Relaxed point defects in MgCrO4 (C2/m)

Each is one defect in a periodic cell, named by the atoms that it adds and removes. Nearby atoms may have rearranged, and its site needn't be the most stable one. Unless it was free, the lattice is the bulk crystal's, which may come from another functional.

One interstitial Mg atom (Cr16Mg17O64, charge +1, atomic moments summing to 0.9 μB), loosely relaxed in r2SCAN:
97
Lattice="-8.3074 0 -6.5374 1.6127 -9.1254 -6.5472 -1.6127 -9.1254 6.5472" pbc="T T T"
O -6.802 -10.513 -10.995
O -6.737 -7.677 -10.996
Mg -5.226 -9.108 -10.703
Cr -7.501 -6.816 -9.778
Cr -7.4 -11.433 -9.748
O -6.144 -12.164 -9.066
O -6.374 -5.923 -9.045
O -5.664 -9.192 -8.731
Cr -5.432 -9.114 -7.132
O -4.692 -13.701 -6.796
O 0.256 -9.13 -6.778
O -4.766 -7.687 -6.757
O -4.744 -4.607 -6.808
O -4.562 -10.386 -6.653
Mg -3.328 -6.257 -6.556
O -7.019 -15.009 -6.509
Mg -3.355 -12.042 -6.54
Mg -8.301 -7.571 -6.547
O -6.963 -12.317 -6.403
O -1.931 -10.605 -6.357
O -2.122 -7.906 -6.413
O -6.946 -9.182 -6.304
O -6.881 -3.053 -6.227
O -7.286 -5.665 -6.101
Cr -6.23 -13.697 -5.995
Cr -1.261 -9.191 -5.951
Cr -6.163 -4.458 -5.897
O -3.447 -15.113 -4.487
O -3.397 -12.295 -4.468
O -8.373 -7.791 -4.509
O -3.41 -5.997 -4.48
O -3.401 -3.129 -4.49
O -6.055 -13.758 -4.39
O -8.363 -10.592 -4.431
O -1.045 -9.144 -4.35
O -5.84 -4.45 -4.324
Mg -1.907 -4.564 -4.203
Mg -1.941 -13.757 -4.142
Mg -6.867 -9.159 -4.15
O -5.329 -7.782 -3.993
O -5.339 -1.379 -3.962
O -5.272 -16.96 -3.911
O -0.056 -12.582 -3.91
O -5.289 -10.475 -3.932
O -0.36 -5.918 -3.901
Cr -4.139 -16.02 -3.258
Cr -4.143 -11.39 -3.262
Cr -4.165 -6.914 -3.294
Cr -4.152 -2.233 -3.281
O -8.01 -5.629 -3.054
O -2.953 -16.866 -2.572
O -2.989 -10.51 -2.561
O -3.026 -7.831 -2.619
O -3.024 -1.29 -2.616
O -7.983 -12.387 -2.529
Mg -6.409 -13.718 -2.41
Mg -1.468 -9.141 -2.376
Mg -6.35 -4.578 -2.354
O -2.258 -13.698 -2.175
O -7.281 -9.061 -2.175
O -2.286 -4.428 -2.219
O -4.889 -15.109 -2.066
O -4.896 -12.308 -2.076
O 0.028 -10.619 -2.072
O 0.077 -7.765 -2.061
O -4.882 -6.008 -2.072
O -4.849 -3.144 -2.055
Cr -2.084 -13.72 -0.566
Cr -7.049 -9.123 -0.576
Cr -2.106 -4.617 -0.638
O -1.357 -9.175 -0.253
O -6.272 -10.486 -0.196
O -1.405 -6.033 -0.241
O -1.359 -15.087 -0.113
O -1.293 -12.393 -0.099
O -6.271 -7.789 -0.108
Mg -0.003 -16.604 0.009
Mg -4.932 -12.03 -0.015
Mg -0.02 -10.804 0.045
Mg -4.963 -6.243 0.008
O -1.119 -3.458 0.043
Mg -0.012 -1.616 -0.015
O -3.645 -7.799 0.14
O -3.624 -13.705 0.23
O -3.648 -10.491 0.168
O -3.592 -4.572 0.219
O -8.565 -9.127 0.265
Cr -2.872 -9.142 0.59
Mg -0.531 -4.816 1.588
O -2.645 -9.134 2.189
O -2.019 -6.008 2.361
O -1.955 -12.376 2.598
Cr -0.829 -6.859 3.228
Cr -0.813 -11.485 3.301
Mg -3.048 -9.112 4.166
O -1.574 -10.573 4.494
O -1.56 -7.668 4.504

One interstitial Cr atom (Cr17Mg16O64, charge +6), loosely relaxed in r2SCAN:
97
Lattice="-8.3074 0 -6.5374 1.6127 -9.1254 -6.5472 -1.6127 -9.1254 6.5472" pbc="T T T"
O -6.795 -10.585 -11.042
O -6.69 -7.733 -10.919
Mg -5.211 -9.209 -10.644
O -6.379 -12.447 -9.169
O -6.481 -6.027 -8.877
O -5.468 -9.58 -8.682
Mg -7.091 -7.209 -7.151
Cr -5.358 -9.211 -7.126
O -5.003 -7.607 -6.956
O -4.665 -13.589 -6.774
O 0.299 -8.982 -6.816
O -4.843 -4.613 -6.77
O -2.254 -7.981 -6.585
Mg -3.407 -6.293 -6.569
Mg -3.347 -11.926 -6.514
O -6.842 -15.152 -6.41
O -7.074 -12.45 -6.45
O -1.8 -10.614 -6.36
O -6.946 -9.229 -6.423
O -6.965 -2.99 -6.357
O -4.423 -10.229 -6.328
O -7.29 -5.624 -6.088
Cr -6.208 -13.72 -5.97
Cr -1.265 -9.127 -6.029
Cr -6.275 -4.362 -5.864
O -3.471 -15.017 -4.536
O -3.536 -12.165 -4.463
O -8.398 -10.526 -4.523
O -8.595 -7.516 -4.474
O -3.457 -6.11 -4.454
O -3.394 -3.237 -4.451
O -6.07 -13.699 -4.365
Mg -6.739 -9.361 -4.373
O -1.086 -8.952 -4.436
O -5.921 -4.277 -4.302
Mg -1.925 -4.636 -4.19
Mg -2.109 -13.469 -4.07
O -0.304 -12.55 -4.075
O -5.606 -7.669 -4.07
O -5.215 -1.347 -4.14
O -5.248 -16.956 -3.964
O -0.322 -5.908 -3.985
O -5.253 -10.318 -3.609
Cr 0.784 -11.568 -3.352
Cr -4.149 -15.98 -3.303
Cr -4.318 -6.972 -3.321
Cr 0.746 -6.855 -3.266
Cr -4.102 -2.201 -3.341
Cr -4.167 -11.394 -3.115
Cr -8.343 -7.367 -2.77
O -2.917 -1.269 -2.769
O -2.899 -16.804 -2.676
O -3.313 -8.046 -2.656
O -8.053 -12.371 -2.624
Mg -1.517 -9.219 -2.52
Mg -6.507 -13.746 -2.391
O -2.944 -10.667 -2.357
O -7.634 -6.014 -2.411
O -7.396 -8.745 -2.31
Mg -6.261 -4.371 -2.331
O -0.005 -10.662 -2.187
O -4.928 -15.135 -2.102
O -2.341 -13.739 -2.146
O -0.025 -7.798 -2.11
O -4.92 -6.001 -2.077
O -2.228 -4.821 -2.108
O -4.949 -12.385 -2.024
O -4.816 -2.971 -2.027
Cr -7.011 -9.146 -0.605
Cr -2.065 -4.553 -0.553
Cr -2.143 -13.683 -0.544
O -6.374 -10.592 -0.516
O -1.595 -9.42 -0.321
O -1.224 -3.232 -0.317
O -1.253 -14.933 -0.058
O -1.502 -12.265 -0.122
Mg -0.019 -10.902 -0.11
O -5.987 -8.023 -0.116
Mg -5.018 -12.232 0.021
Mg -5.049 -6.13 -0.024
Mg -0.038 -1.527 -0.026
Mg -0.058 -16.48 0.178
O -8.443 -9.074 0.247
O -1.307 -6.028 0.178
O -3.546 -4.483 0.203
O -3.674 -13.8 0.259
O -3.345 -7.529 0.287
O -3.991 -10.409 0.412
Cr -2.963 -9.216 0.531
Cr -1.905 -7.034 1.403
O -2.444 -8.859 2.093
O -2.579 -6.131 2.463
O -2.078 -12.265 2.628
Cr -0.854 -11.419 3.243
Mg -3.091 -9.088 4.2
O -1.492 -10.396 4.435
O -1.423 -7.511 4.565

One interstitial Cr atom (Cr17Mg16O64, charge +4), loosely relaxed in r2SCAN:
97
Lattice="-8.3074 0 -6.5374 1.6127 -9.1254 -6.5472 -1.6127 -9.1254 6.5472" pbc="T T T"
O -6.782 -10.552 -10.99
O -6.754 -7.68 -10.959
Mg -5.265 -9.087 -10.612
O -6.425 -12.483 -9.187
O -6.418 -5.914 -9.01
O -5.599 -9.22 -8.666
Cr -5.424 -9.028 -7.079
O -4.695 -13.698 -6.77
O 0.257 -9.065 -6.791
O -4.833 -7.56 -6.755
O -4.761 -4.571 -6.794
Mg -3.475 -11.926 -6.553
Mg -3.252 -6.287 -6.557
O -7.055 -14.999 -6.463
O -4.517 -10.214 -6.474
O -2.202 -8.005 -6.487
O -6.951 -12.292 -6.369
O -1.873 -10.681 -6.37
O -6.968 -9.158 -6.274
O -7.138 -5.981 -6.264
O -7.178 -3.357 -6.092
Cr -6.244 -13.686 -5.969
Cr -1.283 -9.223 -5.977
Cr -6.11 -4.67 -5.842
O -3.381 -15.058 -4.464
O -3.561 -12.218 -4.503
O -3.474 -3.146 -4.507
O -6.06 -13.751 -4.371
O -8.336 -10.561 -4.404
O -1.09 -9.13 -4.38
O -8.474 -7.68 -4.448
O -3.369 -6.07 -4.449
Mg -6.71 -9.302 -4.265
O -5.787 -4.72 -4.295
Mg -1.916 -4.555 -4.238
Mg -2.092 -13.505 -4.12
O -5.303 -1.291 -4.066
O -5.302 -16.868 -3.981
O -5.481 -7.667 -4.008
O -0.493 -12.269 -3.914
O -0.375 -5.877 -3.891
O -5.134 -10.26 -3.658
Cr -4.15 -15.984 -3.275
Cr 0.767 -11.471 -3.256
Cr -4.211 -6.951 -3.289
Cr -4.191 -2.194 -3.321
Cr -4.104 -11.382 -3.154
Cr 0.77 -6.8 -3.227
Cr -8.434 -7.445 -2.847
O -3.01 -16.891 -2.593
O -3.195 -8.019 -2.648
O -3.025 -1.326 -2.635
O -8.025 -12.37 -2.492
Mg -6.436 -13.73 -2.421
O -2.82 -10.731 -2.436
Mg -1.478 -9.195 -2.398
O -7.661 -6.122 -2.429
O -7.453 -8.828 -2.295
Mg -6.343 -4.524 -2.297
O -2.481 -4.427 -2.264
O -2.269 -13.741 -2.177
O -4.892 -15.098 -2.062
O 0.019 -7.775 -2.089
O -4.969 -3.044 -2.085
O -4.93 -12.321 -2.041
O 0.127 -10.554 -2.034
O -4.833 -6.019 -2.024
Cr -2.232 -4.554 -0.708
Cr -2.113 -13.704 -0.568
Cr -7.111 -9.152 -0.593
O -6.477 -10.603 -0.442
O -1.244 -5.932 -0.41
O -1.406 -9.2 -0.234
O -1.206 -3.294 -0.183
O -1.43 -15.073 -0.072
O -1.318 -12.383 -0.104
O -6.158 -7.986 -0.091
Mg -0.025 -7.69 -0.078
Mg -4.897 -11.997 -0.008
Mg -0.035 -10.819 0.026
Mg -0.065 -1.531 0.04
Mg -0.109 -16.518 0.12
O -3.876 -10.263 0.149
Mg -5.006 -6.23 0.05
O -3.657 -13.668 0.228
O -3.593 -4.543 0.241
O -8.551 -9.077 0.26
O -3.513 -7.592 0.255
Cr -0.188 -4.711 0.535
Cr -2.911 -9.053 0.614
O -0.628 -4.946 1.986
O -2.648 -9.15 2.204
O -2.014 -12.298 2.665
Cr -0.824 -11.439 3.328
Mg -3.112 -9.116 4.164
O -1.512 -10.469 4.532
O -1.555 -7.576 4.471

One interstitial Cr atom (Cr17Mg16O64, charge +5, atomic moments summing to 0.9 μB), loosely relaxed in r2SCAN:
97
Lattice="-8.3074 0 -6.5374 1.6127 -9.1254 -6.5472 -1.6127 -9.1254 6.5472" pbc="T T T"
O -6.808 -10.584 -11.049
O -6.681 -7.734 -10.927
Mg -5.214 -9.228 -10.665
O -6.394 -12.453 -9.179
O -6.473 -6.021 -8.877
O -5.513 -9.55 -8.696
Cr -5.386 -9.198 -7.137
Mg -7.171 -7.185 -7.104
O -5.025 -7.599 -6.952
O -4.68 -13.594 -6.775
O 0.29 -9.002 -6.819
O -4.786 -4.585 -6.768
O -2.259 -7.977 -6.584
Mg -3.42 -6.282 -6.573
O -7.064 -12.418 -6.451
Mg -3.336 -11.947 -6.521
O -6.881 -15.12 -6.381
O -4.442 -10.239 -6.374
O -6.967 -9.217 -6.412
O -1.817 -10.611 -6.342
O -6.887 -2.936 -6.332
O -7.211 -5.573 -6.083
Cr -6.219 -13.699 -5.959
Cr -1.272 -9.126 -6.028
Cr -6.216 -4.321 -5.848
O -3.511 -15.034 -4.537
O -3.527 -12.174 -4.475
O -8.403 -10.535 -4.519
O -8.546 -7.488 -4.465
O -3.443 -6.113 -4.461
O -6.08 -13.659 -4.354
Mg -6.749 -9.352 -4.361
O -1.086 -8.939 -4.436
O -3.362 -3.225 -4.449
O -5.866 -4.254 -4.279
Mg -1.921 -4.647 -4.175
Mg -2.114 -13.5 -4.102
O -0.341 -12.508 -4.052
O -5.582 -7.676 -4.069
O -5.21 -1.356 -4.134
O -5.277 -16.969 -3.958
O -0.301 -5.909 -3.998
O -5.247 -10.331 -3.649
Cr -4.169 -15.995 -3.306
Cr 0.772 -11.555 -3.345
Cr -4.304 -6.969 -3.32
Cr 0.764 -6.853 -3.269
Cr -4.097 -2.21 -3.335
Cr -4.156 -11.393 -3.134
Cr -8.33 -7.37 -2.789
O -2.918 -16.816 -2.678
O -2.923 -1.273 -2.749
O -8.042 -12.367 -2.609
O -3.298 -8.039 -2.648
Mg -1.509 -9.203 -2.514
Mg -6.49 -13.738 -2.374
O -2.934 -10.654 -2.385
O -7.608 -6.035 -2.374
O -7.388 -8.769 -2.337
Mg -6.277 -4.381 -2.335
O -2.364 -13.716 -2.162
O 0.004 -10.638 -2.171
O -4.938 -15.139 -2.1
O -0.018 -7.793 -2.117
O -4.919 -6.002 -2.081
O -2.232 -4.842 -2.12
O -4.929 -12.371 -2.027
O -4.816 -2.984 -2.026
Cr -2.141 -13.699 -0.562
Cr -7.023 -9.141 -0.626
O -6.359 -10.573 -0.532
Cr -2.073 -4.63 -0.549
O -1.605 -9.413 -0.325
O -1.228 -3.311 -0.272
O -1.276 -14.982 -0.112
O -1.472 -12.298 -0.123
Mg -0.032 -10.889 -0.103
O -6.024 -7.998 -0.133
Mg -4.989 -12.215 0.021
Mg -5.047 -6.125 -0.025
Mg -0.063 -1.595 -0.033
O -1.316 -6.058 0.129
Mg -0.049 -16.505 0.158
O -8.455 -9.086 0.228
O -3.569 -4.523 0.212
O -3.659 -13.8 0.26
O -3.381 -7.531 0.276
O -4.001 -10.391 0.414
Cr -2.974 -9.194 0.525
Cr -1.965 -7.036 1.464
O -2.451 -8.842 2.095
O -2.061 -12.29 2.626
O -2.516 -6.088 2.557
Cr -0.851 -11.431 3.247
Mg -3.092 -9.082 4.194
O -1.51 -10.417 4.434
O -1.406 -7.545 4.558

One interstitial Cr atom (Cr17Mg16O64, charge +3, atomic moments summing to 0.9 μB), loosely relaxed in r2SCAN:
97
Lattice="-8.3074 0 -6.5374 1.6127 -9.1254 -6.5472 -1.6127 -9.1254 6.5472" pbc="T T T"
O -6.791 -10.562 -10.981
O -6.755 -7.695 -10.971
Mg -5.277 -9.107 -10.618
O -6.452 -12.472 -9.144
O -6.392 -5.927 -9.032
O -5.61 -9.212 -8.671
Cr -5.429 -9.034 -7.083
O -4.727 -13.7 -6.763
O 0.268 -9.103 -6.791
O -4.801 -7.586 -6.751
O -4.684 -4.57 -6.823
Mg -3.257 -6.267 -6.558
Mg -3.463 -11.95 -6.549
O -4.55 -10.25 -6.491
O -2.167 -7.972 -6.484
O -7.07 -15.004 -6.44
O -1.905 -10.652 -6.369
O -6.967 -12.289 -6.336
O -6.974 -9.122 -6.279
O -7.144 -5.937 -6.262
O -7.176 -3.399 -6.102
Cr -1.275 -9.215 -5.977
Cr -6.261 -13.688 -5.949
Cr -6.007 -4.67 -5.791
O -3.401 -15.07 -4.455
O -3.569 -12.211 -4.498
O -3.359 -6.067 -4.457
O -3.471 -3.132 -4.524
O -6.061 -13.76 -4.351
O -8.325 -10.543 -4.415
O -1.082 -9.122 -4.379
O -8.472 -7.683 -4.436
Mg -6.713 -9.275 -4.272
Mg -2.089 -13.506 -4.158
O -5.807 -4.709 -4.211
Mg -1.903 -4.549 -4.25
O -5.311 -1.301 -4.062
O -5.311 -16.889 -3.968
O -5.461 -7.667 -3.999
O -0.518 -12.242 -3.886
O -0.352 -5.869 -3.911
O -5.154 -10.255 -3.669
Cr -4.15 -16.006 -3.271
Cr -4.201 -6.933 -3.284
Cr -4.197 -2.207 -3.323
Cr 0.754 -11.464 -3.239
Cr -9.119 -11.438 -3.227
Cr -4.104 -11.362 -3.162
Cr 0.782 -6.797 -3.24
Cr -8.437 -7.452 -2.837
O -2.998 -16.911 -2.599
O -3.174 -7.995 -2.644
O -3.038 -1.332 -2.632
O -8.01 -12.373 -2.524
O -2.819 -10.697 -2.458
Mg -6.426 -13.733 -2.386
Mg -1.467 -9.175 -2.396
O -7.668 -6.133 -2.404
O -7.452 -8.83 -2.294
Mg -6.361 -4.517 -2.289
O -2.481 -4.404 -2.349
O -2.257 -13.755 -2.201
O -4.876 -15.112 -2.062
O 0.028 -7.762 -2.099
O -4.978 -3.042 -2.077
O -4.908 -12.309 -2.049
O 0.121 -10.526 -2.021
O -4.826 -6.02 -2.007
Cr -2.348 -4.552 -0.771
Cr -2.093 -13.706 -0.592
Cr -7.117 -9.149 -0.587
O -6.464 -10.59 -0.43
O -1.25 -5.882 -0.395
O -1.399 -9.165 -0.229
O -1.218 -3.352 -0.176
O -1.408 -15.074 -0.093
O -1.302 -12.377 -0.142
O -6.18 -7.969 -0.085
Mg -0.025 -7.608 -0.092
Mg -4.904 -12.02 -0.018
Mg -0.031 -10.795 0.024
Mg -0.066 -1.632 0.04
Mg -0.112 -16.542 0.118
O -3.847 -10.291 0.133
Mg -4.998 -6.207 0.06
O -3.623 -13.67 0.217
O -8.559 -9.102 0.262
O -3.545 -7.615 0.266
O -3.674 -4.525 0.278
Cr -2.909 -9.063 0.613
Cr -0.191 -4.716 0.565
O -0.656 -4.976 2.021
O -2.653 -9.171 2.204
O -1.99 -12.289 2.619
Mg -3.112 -9.147 4.168
O -1.506 -10.487 4.523
O -1.562 -7.591 4.475

O in place of one Mg atom (Cr16Mg15O65, charge +2), loosely relaxed in r2SCAN:
96
Lattice="-8.3074 0 -6.5374 1.6127 -9.1254 -6.5472 -1.6127 -9.1254 6.5472" pbc="T T T"
O -6.756 -10.652 -10.944
O -6.758 -7.785 -10.812
Mg -5.246 -9.184 -10.729
Cr -7.508 -6.799 -9.763
O -6.385 -5.842 -9.095
O -6.444 -12.429 -8.989
O -5.622 -9.175 -8.722
Cr -5.411 -9.167 -7.127
O -7.502 -14.449 -6.991
O -4.807 -13.675 -6.779
O 0.163 -9.345 -6.814
O -4.649 -4.564 -6.785
O -4.687 -10.547 -6.691
O -4.573 -7.853 -6.7
Mg -3.307 -12.04 -6.557
Mg -3.36 -6.256 -6.553
Mg -8.303 -7.453 -6.54
O -6.984 -3.247 -6.496
O -8.158 -15.552 -6.448
O -2.18 -10.405 -6.355
O -1.948 -7.709 -6.389
O -6.956 -5.932 -6.376
O -6.922 -9.095 -6.299
O -6.804 -12.031 -6.114
Cr -6.289 -13.528 -6.024
Cr -1.259 -9.127 -5.957
Cr -6.201 -4.56 -5.992
O -3.416 -15.143 -4.477
O -6.219 -13.99 -4.505
O -3.468 -12.321 -4.467
O -8.423 -10.483 -4.481
O -8.344 -7.703 -4.53
O -3.399 -5.955 -4.483
O -3.374 -3.172 -4.486
O -1.01 -9.152 -4.359
O -6.015 -4.485 -4.389
Mg -1.921 -13.721 -4.196
Mg -6.862 -9.105 -4.132
Mg -1.878 -4.563 -4.096
O -5.314 -7.753 -3.971
O -0.367 -5.952 -4.011
O -5.282 -1.383 -3.97
O -5.295 -16.967 -3.934
O -5.295 -10.446 -3.921
O -0.433 -12.342 -3.845
Cr -4.149 -16.055 -3.268
Cr -9.079 -11.46 -3.286
Cr -4.145 -11.364 -3.264
Cr -4.157 -6.866 -3.285
Cr -4.14 -2.279 -3.278
Cr 0.771 -11.484 -3.195
O -7.844 -12.297 -2.658
O -2.993 -16.933 -2.572
O -2.96 -10.506 -2.587
O -3.016 -7.781 -2.612
O -7.906 -5.95 -2.62
O -3.009 -1.37 -2.582
Mg -6.397 -13.717 -2.364
Mg -1.453 -9.099 -2.395
Mg -6.409 -4.57 -2.445
O -7.327 -9.162 -2.17
O -2.28 -4.497 -2.152
O -4.884 -15.112 -2.083
O -2.166 -13.857 -2.107
O -4.877 -12.301 -2.078
O -4.899 -5.97 -2.068
O -4.905 -3.176 -2.073
O 0.065 -10.508 -2.026
O 0.027 -7.679 -2.024
Cr -7.079 -9.077 -0.565
Cr -1.966 -13.755 -0.53
Cr -2.104 -4.576 -0.547
O -1.121 -12.452 -0.187
O -6.041 -10.258 -0.159
O -1.383 -9.082 -0.236
O -6.533 -7.583 -0.178
O -1.352 -5.952 -0.169
Mg -5.015 -11.98 0
Mg -0.016 -10.611 0.018
Mg -4.975 -6.3 -0.001
O -1.325 -3.265 -0.028
Mg -0.007 -1.68 0.013
O -1.208 -15.302 0.064
O -3.837 -7.994 0.078
O -3.438 -13.73 0.225
O -3.476 -10.683 0.197
O -3.654 -4.594 0.238
O -8.476 -9.377 0.308
Cr -2.904 -9.215 0.58
O -2.719 -9.123 2.179
O -1.86 -12.429 2.549
O -1.932 -5.853 2.525
Cr -0.797 -6.801 3.198
Mg -3.046 -9.157 4.202
O -1.539 -7.742 4.294
O -1.559 -10.623 4.456

O in place of one Mg atom (Cr16Mg15O65, charge -2), loosely relaxed in r2SCAN:
96
Lattice="-8.3074 0 -6.5374 1.6127 -9.1254 -6.5472 -1.6127 -9.1254 6.5472" pbc="T T T"
O -6.684 -10.633 -10.985
Mg -5.293 -9.092 -10.762
O -6.86 -7.797 -10.849
O -6.487 -12.511 -9.139
O -6.402 -5.86 -9.112
O -5.559 -9.134 -8.726
Cr -5.394 -9.161 -7.119
O -4.665 -13.663 -6.778
O 0.158 -9.443 -6.763
O -4.689 -4.594 -6.779
O -4.741 -10.57 -6.686
O -4.542 -7.869 -6.638
Mg -3.353 -12.066 -6.502
Mg -8.286 -10.741 -6.533
Mg -8.289 -7.491 -6.537
Mg -3.241 -6.244 -6.543
O -7.016 -3.292 -6.473
Mg -8.279 -1.672 -6.536
O -6.93 -14.972 -6.401
O -7.043 -12.314 -6.385
O -2.225 -10.419 -6.354
O -1.873 -7.737 -6.406
O -6.92 -9.111 -6.305
O -6.94 -5.976 -6.266
Cr -6.215 -13.65 -5.946
Cr -1.267 -9.174 -5.934
Cr -6.195 -4.576 -5.946
O -8.376 -10.534 -4.473
O -8.344 -7.753 -4.521
O -3.423 -6.006 -4.471
O -3.463 -3.181 -4.478
O -3.359 -15.201 -4.426
O -3.397 -12.303 -4.432
O -5.994 -13.665 -4.329
O -1.064 -9.196 -4.322
O -5.976 -4.427 -4.349
Mg -1.888 -4.587 -4.17
O -5.592 -16.672 -4.1
Mg -1.884 -13.753 -4.097
Mg -6.853 -9.132 -4.144
O -0.465 -12.231 -3.968
O -5.32 -10.505 -3.931
O -5.295 -7.809 -3.88
O -0.445 -5.97 -3.936
O -5.151 -1.177 -3.914
Cr -4.315 -16.06 -3.326
Cr 0.778 -11.473 -3.272
Cr -9.092 -11.437 -3.262
Cr -8.873 -6.676 -3.337
Cr -4.128 -2.244 -3.264
Cr -4.149 -11.389 -3.248
Cr -4.126 -6.897 -3.241
Cr 0.756 -6.81 -3.232
O -3.454 -17.262 -2.72
O -7.55 -6.035 -2.663
O -7.914 -12.296 -2.569
O -3.018 -10.465 -2.559
O -2.963 -7.787 -2.565
O -2.876 -1.543 -2.539
Mg -6.417 -13.726 -2.382
Mg -1.423 -9.137 -2.353
Mg -6.349 -4.511 -2.343
O -7.335 -9.108 -2.194
O -2.321 -4.558 -2.178
O -2.218 -13.747 -2.146
O -4.859 -12.32 -2.055
O 0.145 -10.507 -2.062
O -4.941 -3.091 -2.067
O -1.159 -16.438 -2.003
O -4.9 -15.139 -2.048
O 0.031 -7.71 -1.997
O -4.818 -5.957 -2.044
Cr -7.036 -9.182 -0.596
Cr -2.087 -4.579 -0.576
Cr -2.057 -13.504 -0.54
O -1.493 -12 -0.266
O -6.174 -10.525 -0.296
O -1.365 -9.114 -0.201
O -1.289 -5.921 -0.167
O -6.269 -7.827 -0.135
O -1.304 -3.239 -0.14
Mg -4.919 -12.063 0.005
Mg -5.006 -6.227 0.034
O -1.102 -14.569 0.094
O -3.637 -7.748 0.18
O -3.605 -13.663 0.284
O -3.661 -10.441 0.286
O -8.452 -9.358 0.291
O -3.589 -4.586 0.28
Cr -2.865 -9.089 0.659
O -2.647 -9.041 2.262
O -1.924 -12.376 2.615
O -1.661 -5.673 2.588
Mg -3.186 -9.197 4.242
O -1.535 -10.516 4.454
O -1.379 -7.388 4.529

O in place of one Mg atom (Cr16Mg15O65, charge +1, atomic moments summing to 0.9 μB), loosely relaxed in r2SCAN:
96
Lattice="-8.3074 0 -6.5374 1.6127 -9.1254 -6.5472 -1.6127 -9.1254 6.5472" pbc="T T T"
O -6.757 -10.655 -10.947
O -6.753 -7.786 -10.814
Mg -5.24 -9.192 -10.733
Cr -7.51 -6.804 -9.763
O -6.387 -5.848 -9.095
O -6.452 -12.429 -8.988
O -5.624 -9.177 -8.726
Cr -5.414 -9.173 -7.128
O -7.5 -14.449 -6.995
O -4.809 -13.671 -6.775
O 0.175 -9.334 -6.815
O -4.651 -4.566 -6.782
O -4.704 -10.558 -6.694
O -4.575 -7.862 -6.697
Mg -3.3 -12.024 -6.56
O -8.158 -15.553 -6.451
Mg -8.305 -7.456 -6.535
Mg -3.362 -6.273 -6.55
O -6.983 -3.249 -6.496
O -1.932 -7.699 -6.391
O -6.958 -5.932 -6.377
O -2.176 -10.397 -6.346
O -6.928 -9.091 -6.298
O -6.809 -12.04 -6.115
Cr -6.29 -13.532 -6.024
Cr -1.251 -9.12 -5.959
Cr -6.202 -4.561 -5.991
O -3.424 -15.136 -4.483
O -6.224 -13.995 -4.504
O -3.474 -12.324 -4.468
O -8.423 -10.486 -4.485
O -8.36 -7.706 -4.532
O -3.401 -5.956 -4.486
O -3.377 -3.176 -4.49
O -0.996 -9.142 -4.357
O -6.017 -4.486 -4.387
Mg -1.914 -13.721 -4.202
Mg -6.87 -9.097 -4.126
Mg -1.88 -4.563 -4.095
O -5.314 -7.752 -3.967
O -0.368 -5.957 -4.012
O -5.28 -1.387 -3.966
O -5.298 -16.962 -3.928
O -5.304 -10.454 -3.915
O -0.447 -12.326 -3.844
Cr -4.15 -16.05 -3.269
Cr -9.077 -11.463 -3.289
Cr -4.148 -11.368 -3.263
Cr -4.154 -6.866 -3.285
Cr -4.138 -2.283 -3.276
Cr 0.766 -11.481 -3.195
O -7.84 -12.3 -2.664
O -2.989 -16.926 -2.581
O -2.962 -10.508 -2.591
O -3.012 -7.782 -2.613
O -7.897 -5.96 -2.62
O -3.004 -1.376 -2.584
Mg -6.4 -13.72 -2.357
Mg -1.451 -9.101 -2.402
Mg -6.412 -4.57 -2.445
O -7.332 -9.149 -2.17
O -2.274 -4.5 -2.152
O -4.88 -15.109 -2.077
O -2.168 -13.856 -2.109
O -4.872 -12.309 -2.074
O -4.89 -5.968 -2.066
O -4.901 -3.179 -2.068
O 0.065 -10.504 -2.02
O 0.025 -7.676 -2.021
Cr -7.075 -9.07 -0.569
Cr -1.967 -13.755 -0.533
Cr -2.101 -4.576 -0.546
O -1.12 -12.455 -0.187
O -6.037 -10.251 -0.168
O -1.385 -9.082 -0.239
O -6.533 -7.579 -0.171
O -1.351 -5.951 -0.164
Mg -5.026 -11.967 0.004
Mg -0.011 -10.603 0.017
Mg -4.977 -6.309 -0.003
O -1.323 -3.265 -0.031
Mg -0.005 -1.669 0.013
O -1.209 -15.306 0.062
O -3.838 -7.999 0.08
O -3.435 -13.732 0.225
O -3.47 -10.69 0.199
O -3.653 -4.593 0.236
O -8.475 -9.375 0.307
Cr -2.904 -9.219 0.581
O -2.716 -9.126 2.179
O -1.861 -12.429 2.544
O -1.928 -5.848 2.525
Cr -0.798 -6.797 3.2
Mg -3.045 -9.157 4.207
O -1.549 -7.732 4.298
O -1.554 -10.628 4.455
